Relaxed crystal structures

KBePO4 (P63), relaxed in PBE:
{"group": "P6_3", "cell": {"a": 4.962, "c": 8.388}, "sites": [["K", "2a", 0, 0, 0], ["Be", "2b", "1/3", "2/3", 0.8207], ["P", "2b", "1/3", "2/3", 0.2026], ["O", "2b", "1/3", "2/3", 0.0183], ["O", "6c", 0.3947, 0.4064, 0.2621]]}

KB3O4F2 (P21), relaxed in PBE:
{"group": "P2_1", "cell": {"a": 5.101, "b": 8.698, "c": 8.51, "beta": 121.91}, "sites": [["K", "2a", 0.7419, 0.688, 0.6103], ["B", "2a", 0.961, 0.1075, -0.1399], ["B", "2a", 0.9542, 0.8647, 0.0208], ["B", "2a", 1.0065, 0.8182, 0.3202], ["O", "2a", 1.0484, 0.2063, 0.0087], ["O", "2a", 0.9264, 0.9521, -0.1229], ["O", "2a", 0.9774, -0.0781, 0.1756], ["O", "2a", 1.0922, 0.6609, 0.3043], ["F", "2a", 0.725, 0.8169, 0.3178], ["F", "2a", 0.2412, 0.8786, 0.4966]]}

KB2O3F (P63), relaxed in PBE:
{"group": "P6_3", "cell": {"a": 4.498, "c": 9.807}, "sites": [["K", "2a", 0, 0, 0], ["B", "2b", "1/3", "2/3", 0.7762], ["B", "2b", "1/3", "2/3", 0.2379], ["F", "2b", "1/3", "2/3", 0.0841], ["O", "6c", 0.3913, 0.3885, 0.2791]]}

K2B3O4F(BF4)2 (P1), relaxed in PBE:
{"group": "P1", "cell": {"a": 5.422, "b": 4.853, "c": 12.193, "alpha": 70.9, "beta": 85.15, "gamma": 91.29}, "sites": [["K", "1a", 0.011, 0.066, 0.858], ["K", "1a", 0.426, 0.3944, 0.1539], ["B", "1a", 0.969, 0.8798, 0.1631], ["B", "1a", 0.5188, 0.5943, 0.8413], ["B", "1a", 0.62, 0.4466, 0.446], ["B", "1a", 0.6409, -0.0401, 0.435], ["B", "1a", 0.9024, 0.1198, 0.5506], ["O", "1a", 0.5353, 0.2328, 0.4016], ["O", "1a", 0.5404, 0.7287, 0.4074], ["O", "1a", 0.7803, 0.3711, 0.5319], ["O", "1a", 0.8459, -0.0773, 0.4973], ["F", "1a", 0.0873, 0.0708, 0.62], ["F", "1a", 0.198, -0.0361, 0.0909], ["F", "1a", 0.7883, 0.8175, 0.0957], ["F", "1a", 0.895, 0.1136, 0.2006], ["F", "1a", 0.0039, 0.632, 0.2585], ["F", "1a", 0.7103, 0.4512, 0.9082], ["F", "1a", 0.3245, 0.6348, 0.9203], ["F", "1a", 0.6158, 0.8676, 0.7649], ["F", "1a", 0.4249, 0.4244, 0.7796]]}

KPO2F2 (P21/m), relaxed in PBE:
{"group": "P2_1/m", "cell": {"a": 4.681, "b": 6.012, "c": 7.74, "beta": 92.62}, "sites": [["K", "2e", 0.1988, 0.25, 0.3313], ["P", "2e", 0.3501, 0.25, 0.7665], ["O", "4f", 0.2775, 0.0329, 0.6821], ["F", "2e", 0.6848, 0.25, 0.816], ["F", "2e", 0.2462, 0.25, 0.9595]]}

KSi2O2F5 (C2), relaxed in PBE:
{"group": "C2", "cell": {"a": 8.99, "b": 5.764, "c": 13.253, "beta": 83.88}, "sites": [["K", "4c", 0.3268, 0.225, 0.5984], ["Si", "2a", 0, -0.0125, 0], ["Si", "4c", 0.2289, 0.2381, 0.1335], ["Si", "2b", 0, 0.225, 0.5], ["O", "4c", 0.0969, 0.1561, 0.0671], ["O", "4c", 0.882, 0.8189, 0.067], ["F", "4c", 0.1675, 0.4508, 0.2014], ["F", "4c", 0.2687, 0.0275, 0.2025], ["F", "4c", 0.0636, 0.4362, 0.5761], ["F", "4c", 0.0633, 0.0133, 0.5766], ["F", "4c", 0.8319, 0.2242, 0.5725]]}

K2B3O4F(BF4)2 (P1), relaxed in PBE:
{"group": "P1", "cell": {"a": 5.755, "b": 4.488, "c": 12.136, "alpha": 85.5, "beta": 75.26, "gamma": 98.01}, "sites": [["K", "1a", 0.042, 0.055, 0.83], ["K", "1a", 0.3687, 0.966, 0.1282], ["B", "1a", 0.8807, 0.4687, 0.1113], ["B", "1a", 0.5315, 0.5519, 0.8498], ["B", "1a", 0.7628, 0.2118, 0.4329], ["B", "1a", 0.5488, 0.6748, 0.4244], ["B", "1a", 0.1603, 0.3004, 0.4884], ["O", "1a", 0.5899, 0.9887, 0.4146], ["O", "1a", 0.7278, 0.5105, 0.4328], ["O", "1a", 0.9699, 0.1437, 0.4579], ["O", "1a", 0.316, 0.5438, 0.4235], ["F", "1a", 0.1919, 0.2023, 0.5912], ["F", "1a", 0.0166, 0.3603, 0.1846], ["F", "1a", 0.6607, 0.542, 0.1797], ["F", "1a", 0.8216, 0.2454, 0.0436], ["F", "1a", 0.0233, 0.726, 0.04], ["F", "1a", 0.3932, 0.6641, 0.7794], ["F", "1a", 0.7522, 0.4857, 0.7803], ["F", "1a", 0.5894, 0.7681, 0.9213], ["F", "1a", 0.3912, 1.2891, 0.9198]]}
